Relaxed structures: amorphous Fe62Co20B13Ta5

A learned potential made each cell by melting and quenching, and DFT then relaxed it at 0 K.

A cell of the glass, with its volume free (13 B, 20 Co, 62 Fe and 5 Ta atoms), relaxed in r2SCAN:
100
Lattice="10.4 0 0 0 10.4 0 0 0 10.4" pbc="T T T"
Co 8.682 0.439 0
Fe 4.515 2.908 0.163
B 3.455 6.777 0.22
Co 4.382 8.912 0.35
Fe 0.823 0.293 0.447
Co 1.336 6.377 0.447
Fe 9.938 8.557 0.418
Fe 8.297 4.358 0.48
B 8.7 7.015 0.837
Co 6.138 4.47 1.224
Fe 9.873 2.501 1.405
Ta 7.23 8.933 1.372
Fe 5.136 0.683 1.481
Fe 7.432 1.795 1.514
Fe 5.305 7.014 1.548
Fe 1.787 3.851 1.665
B 3.254 1.918 1.756
Fe 3.709 5.254 1.837
Fe 10.063 5.331 1.883
Fe 2.831 10.192 1.871
Fe 2.835 7.678 2.023
Co 9.328 10.284 2.164
Fe 7.617 6.093 2.33
Co 0.904 8.92 2.288
Co 1.342 1.593 2.572
Ta 5.246 2.798 2.73
Co 9.437 7.596 2.705
Fe 4.853 9.15 2.795
Fe 8.287 3.915 2.964
Fe 1.683 5.632 3.373
Co 6.749 0.208 3.525
Fe 5.646 5.232 3.482
Fe 9.345 1.571 3.722
Fe 2.907 3.162 3.71
Co 0.325 3.671 3.684
Fe 3.814 0.872 3.857
Fe 4.068 7.158 3.875
B 3.039 9.095 3.946
Ta 6.759 7.685 3.988
Fe 1.149 10.332 4.13
B 3.725 5.084 4.212
Fe 1.217 7.756 4.346
Fe 9.052 9.27 4.341
Fe 7.005 2.613 4.396
Co 9.529 5.917 4.453
B 2.779 6.238 5.139
Fe 7.189 5.315 5.185
Fe 1.278 2.095 5.305
Fe 8.988 3.402 5.313
Fe 5.043 9.189 5.253
B 10.052 0.449 5.439
Fe 5.006 3.605 5.441
B 7.12 9.618 5.372
Fe 8.035 0.994 5.728
Fe 5.574 1.1 5.821
Co 2.61 4.327 5.789
Fe 2.851 10.35 5.861
Co 4.79 6.002 6.001
Fe 3.251 8.019 6.053
Fe 0.322 4.578 6.22
Fe 0.603 9.109 6.264
Fe 1.381 6.704 6.519
Fe 7.039 7.796 6.48
Fe 3.455 2.111 6.626
B 8.625 4.962 6.582
Fe 9.296 6.942 6.718
Co 8.841 9.559 6.803
Fe 7.062 3.234 6.878
Fe 9.939 1.854 6.965
B 5.091 7.83 7.104
Fe 6.512 9.915 7.386
B 2.653 5.201 7.6
Fe 1.549 3.293 7.934
Fe 4.404 4.157 7.879
Ta 6.782 5.764 7.881
Fe 4.285 9.736 7.882
Co 2.137 8.993 7.968
Fe 1.917 0.921 8.11
Co 5.231 1.752 8.239
Fe 7.927 1.31 8.335
Fe 9.08 3.859 8.259
Fe 0.858 5.547 8.486
Fe 3.467 7.008 8.47
Fe 0.35 7.772 8.617
Fe 10.26 10.089 8.664
B 3.325 2.522 8.808
Ta 8.103 8.482 8.959
Fe 5.664 7.98 9.152
Co 10.304 1.915 9.288
Fe 6.622 3.373 9.351
Fe 9.238 6.107 9.484
Fe 6.19 0.154 9.769
Fe 2.78 4.631 9.774
Fe 3.575 0.621 9.944
Fe 4.971 5.489 9.913
B 8.516 2.509 10.012
Fe 0.263 4.076 10.169
Co 2.052 8.652 10.26
Co 1.976 2.285 10.383
Co 7.013 6.443 10.365

A cell of the glass, with its volume free (13 B, 20 Co, 62 Fe and 5 Ta atoms), relaxed in r2SCAN:
100
Lattice="10.3732 0 0 0 10.3732 0 0 0 10.3732" pbc="T T T"
Fe 9.003 1.621 0.079
Co 2.713 4.151 0.153
Fe 6.826 6.343 0.176
Fe 1.386 1.78 0.338
Fe 2.121 9.573 0.319
Co 4.104 5.98 0.367
Fe 4.058 1.65 0.545
Co 6.307 0.033 0.659
Fe 9.237 5.848 0.663
Co 5.457 8.109 0.653
Fe 6.574 2.387 0.879
Fe 0.031 3.676 0.868
Fe 0.169 7.986 0.902
Fe 8.018 8.673 0.918
Fe 1.313 5.605 1.433
Co 10.37 10.36 1.464
B 8.455 3.063 1.567
Fe 4.647 3.829 1.71
Fe 2.814 7.46 1.668
Fe 6.985 4.594 1.803
Fe 4.042 9.634 1.897
Fe 7.964 0.761 2.124
Fe 2.349 3.047 2.155
Fe 5.365 6.446 2.402
Co 8.039 6.92 2.421
Fe 2.246 0.757 2.465
Fe 10.186 2.094 2.592
Fe 6.325 8.95 2.775
Co 3.257 5.314 2.878
Fe 9.187 4.685 3.014
Co 0.044 6.78 2.974
Fe 1.466 8.876 2.997
Ta 5.288 1.403 3.058
Fe 9.146 9.2 3.12
B 5.676 3.998 3.422
Fe 7.632 2.842 3.532
Fe 1.154 4.394 3.644
Co 3.767 8.023 3.735
B 8.937 1.115 4.059
Fe 0.546 0.307 4.241
Fe 6.917 5.608 4.165
Co 7.17 0.227 4.304
Fe 3.853 3.139 4.386
B 8.843 6.451 4.402
Fe 1.966 6.703 4.402
B 5.63 7.361 4.373
Co 1.658 2.347 4.51
Co 4.676 5.542 4.644
Fe 7.601 8.118 4.648
Fe 3.201 0.535 4.66
Fe 9.787 2.905 4.87
Co 10.268 8.008 5.003
Fe 5.27 9.316 4.956
Fe 6.093 3.344 5.338
Fe 0.012 5.512 5.328
Fe 1.892 9.059 5.601
Fe 9.183 10.003 5.664
Fe 8.22 4.619 5.796
Fe 2.749 4.723 5.84
Fe 7.868 1.776 5.934
Co 5.265 1.076 5.959
B 2.587 2.506 6.276
Ta 3.767 7.275 6.326
B 3.701 9.661 6.269
Fe 6.294 7.267 6.458
Fe 0.654 1.424 6.644
Fe 8.742 7.242 6.648
Fe 7.095 9.726 6.622
B 9.294 2.984 6.948
Co 0.901 3.86 6.875
Fe 5.318 5.085 6.929
Fe 4.42 2.922 7.124
Co 3.024 0.779 7.3
Ta 1.135 6.699 7.299
Fe 0.222 9.16 7.335
Fe 5.115 9.293 7.562
Fe 7.243 3.358 7.657
Fe 9.402 5.014 7.826
B 8.628 9.128 7.769
Co 8.932 0.901 7.865
Co 3.169 5.133 8.253
Fe 7.225 5.843 8.269
Fe 2.692 8.893 8.277
Fe 2.367 2.772 8.549
Ta 6.445 1.158 8.703
Fe 4.91 6.963 8.74
B 4.217 1.665 8.797
Co 10.166 2.763 8.792
Co 0.884 0.447 8.858
Fe 6.975 8.435 8.9
Fe 9.393 7.306 9.038
B 0.812 8.56 9.233
Fe 0.81 4.867 9.32
B 2.811 0.747 9.354
Ta 5.236 3.936 9.468
Fe 9.341 9.665 9.625
Fe 2.006 6.936 9.75
Fe 4.488 9.931 9.651
Fe 8.09 3.949 9.849
B 3.645 8.116 10.175

A cell of the glass, with its volume free (13 B, 20 Co, 62 Fe and 5 Ta atoms), relaxed in r2SCAN:
100
Lattice="10.3635 0 0 0 10.3635 0 0 0 10.3635" pbc="T T T"
Fe 4.142 2.776 0.078
Ta 8.28 8.099 0.197
Fe 8.635 0.564 0.277
Ta 0.618 9.64 0.282
Fe 8.409 3.476 0.381
Ta 3.418 5.44 0.464
Fe 4.482 8.307 0.549
B 9.179 5.926 0.637
Fe 6.655 1.941 0.785
Fe 0.692 6.739 0.812
Fe 0.103 2.192 0.929
Fe 2.436 1.463 1.126
Fe 4.724 0.601 1.29
B 2.52 7.519 1.385
Fe 5.775 4.01 1.46
Co 1.65 3.922 1.55
Fe 7.432 5.683 1.63
Fe 2.818 9.601 1.837
Fe 6.877 10.046 1.985
Co 9.967 4.94 2.15
Co 6.204 7.816 2.171
Fe 9.176 9.618 2.376
Fe 8.513 1.618 2.475
Fe 4.928 5.913 2.48
Co 8.866 7.269 2.552
Fe 3.814 3.609 2.69
Co 0.966 8.226 2.703
Fe 0.811 0.529 2.786
B 1.788 2.377 2.831
Fe 2.046 5.914 2.812
Co 7.773 3.709 2.908
Fe 5.881 1.855 3.063
Fe 3.501 7.753 3.165
Co 10.246 2.983 3.412
Fe 3.46 1.232 3.482
B 0.057 6.551 3.482
Fe 4.896 9.672 3.566
B 8.812 5.385 3.699
Fe 1.98 3.992 4.149
Fe 6.826 5.963 4.121
Fe 7.336 8.334 4.148
Co 7.434 0.234 4.215
B 5.32 7.518 4.184
Fe 5.859 3.817 4.376
Fe 2.072 9.579 4.356
Co 9.864 8.931 4.483
Fe 9.581 1.029 4.611
B 7.438 2.254 4.581
Fe 3.958 5.664 4.645
Co 0.169 5.09 4.831
Fe 1.596 1.696 4.91
Fe 1.546 7.039 5.034
Co 8.491 3.867 5.239
Fe 8.876 6.807 5.347
Fe 5.64 1.227 5.377
Fe 3.693 8.14 5.497
Ta 3.781 2.982 5.684
Fe 5.749 9.253 5.791
Fe 5.817 6.971 6.226
Fe 3.42 0.314 6.264
Fe 0.137 3.016 6.263
Fe 8.168 9.415 6.272
B 2.014 9.06 6.383
Fe 0.392 0.307 6.494
Fe 2.122 4.859 6.51
B 3.61 6.366 6.548
Co 8.445 1.436 6.66
Fe 6.654 2.942 6.7
Fe 0.008 8.275 6.736
Fe 7.517 5.234 6.815
Fe 5.045 4.847 6.878
Fe 10.165 5.675 7.286
Co 2.07 7.337 7.438
Fe 2.03 1.992 7.579
Fe 6.164 0.272 7.679
Fe 8.247 7.429 7.702
Fe 3.977 8.869 7.806
Fe 4.668 2.076 7.892
Fe 8.846 3.611 8.043
B 0.905 3.864 8.061
B 6.342 6.206 8.22
Co 6.232 8.292 8.332
Fe 1.58 9.785 8.289
Fe 3.386 4.022 8.362
Fe 4.262 6.506 8.546
Fe 9.105 9.837 8.471
Co 10.141 1.723 8.773
Co 7.511 1.754 8.897
Co 1.77 5.648 8.965
Co 0.072 7.537 9.015
Ta 6.112 4.058 9.235
Fe 8.184 5.711 9.283
Fe 3.534 0.204 9.487
B 1.575 1.147 9.607
B 5.45 1.308 9.601
Co 1.813 3.119 9.736
Co 2.438 7.933 9.754
Fe 10.34 4.599 9.889
Fe 6.399 9.858 10.026
Fe 5.913 6.446 10.348

A cell of the glass, with its volume free (13 B, 20 Co, 62 Fe and 5 Ta atoms), relaxed in r2SCAN:
100
Lattice="10.3878 0 0 0 10.3878 0 0 0 10.3878" pbc="T T T"
Co 7.632 8.983 0.093
Fe 7.216 6.46 0.58
Fe 9.545 7.578 0.594
Fe 1.288 9.352 0.626
Fe 4.56 1.829 0.749
Fe 5.204 8.239 0.682
B 1.817 7.316 0.783
Fe 1.052 3.569 0.907
Fe 7.847 0.802 1.015
B 3.567 6.649 1.025
B 7.801 2.98 1.142
Fe 5.857 4.086 1.223
Fe 8.889 4.675 1.289
B 2.67 2.281 1.461
Fe 0.507 1.16 1.624
Fe 0.583 5.822 1.551
Fe 3.368 4.363 1.76
Fe 3.146 8.531 1.875
Co 5.466 10.324 1.91
Fe 5.236 6.354 2.255
Co 7.06 8.304 2.262
Co 6.413 2.096 2.38
Ta 9.423 9.551 2.392
Fe 3.054 0.458 2.588
Co 0.855 7.837 2.556
B 1.372 9.737 2.647
B 1.581 4.704 2.849
Fe 8.945 2.134 2.924
Fe 8.925 6.736 2.867
Fe 2.951 6.379 3.142
Fe 4.21 2.44 3.19
Fe 1.594 2.647 3.235
Co 7.563 4.551 3.269
Fe 4.86 8.511 3.44
Fe 10.052 4.335 3.478
Fe 7.5 0.169 3.75
Co 5.167 4.492 3.697
B 8.162 8.413 3.998
Fe 0.685 0.599 4.109
Fe 0.696 6.289 4.252
Fe 6.665 6.844 4.256
Fe 5.013 0.399 4.395
B 10.297 2.494 4.444
Ta 2.502 8.75 4.523
B 6.524 9.002 4.548
Fe 6.871 2.391 4.607
Ta 2.793 4.211 4.725
Fe 10.136 8.631 4.926
Fe 2.822 1.35 5.132
Fe 4.5 6.423 5.127
Fe 8.752 6.129 5.218
Fe 8.84 3.589 5.428
Fe 6.548 4.66 5.56
Ta 8.999 0.961 5.811
Co 2.278 6.392 5.846
Fe 4.833 2.705 5.883
Fe 7.97 8.693 6.005
Fe 5.069 8.673 6.067
Co 0.936 2.485 6.157
Co 1.071 10.245 6.293
Fe 6.43 0.471 6.413
Fe 0.381 4.753 6.437
B 3.112 9.969 6.448
B 4.393 0.683 6.509
Fe 6.615 6.84 6.792
Fe 10.195 7.035 6.947
Fe 7.097 2.767 7.131
Co 3.113 3.795 7.175
Fe 2.218 8.226 7.239
Co 8.175 5.165 7.399
Co 4.077 6.732 7.52
Fe 9.81 9.284 7.648
Fe 2.706 1.471 7.708
Fe 9.329 3.167 7.822
Fe 5.434 4.588 7.852
Co 1.774 5.916 8.021
Co 7.157 9.309 8.001
Fe 0.162 1.208 8.127
Co 4.312 9.608 8.138
Fe 5.031 1.832 8.277
Fe 8.068 0.995 8.611
B 3.51 5.124 8.623
Fe 1.226 3.446 8.663
Fe 8.392 7.394 8.721
Co 1.774 9.889 8.737
B 6.761 5.978 8.827
Fe 5.751 7.742 8.874
Co 0.676 7.761 9.209
Ta 10.026 5.308 9.366
Fe 7.568 4.298 9.601
Co 3.15 7.815 9.623
Fe 3.538 3.368 9.746
Fe 5.93 0.001 9.773
Fe 1.723 1.483 10.042
Co 6.587 2.34 9.96
Fe 9.731 10.154 10.015
Fe 4.911 5.718 10.066
Fe 9.497 2.463 10.247
Fe 2.265 5.511 10.226
Fe 3.589 10.189 10.355
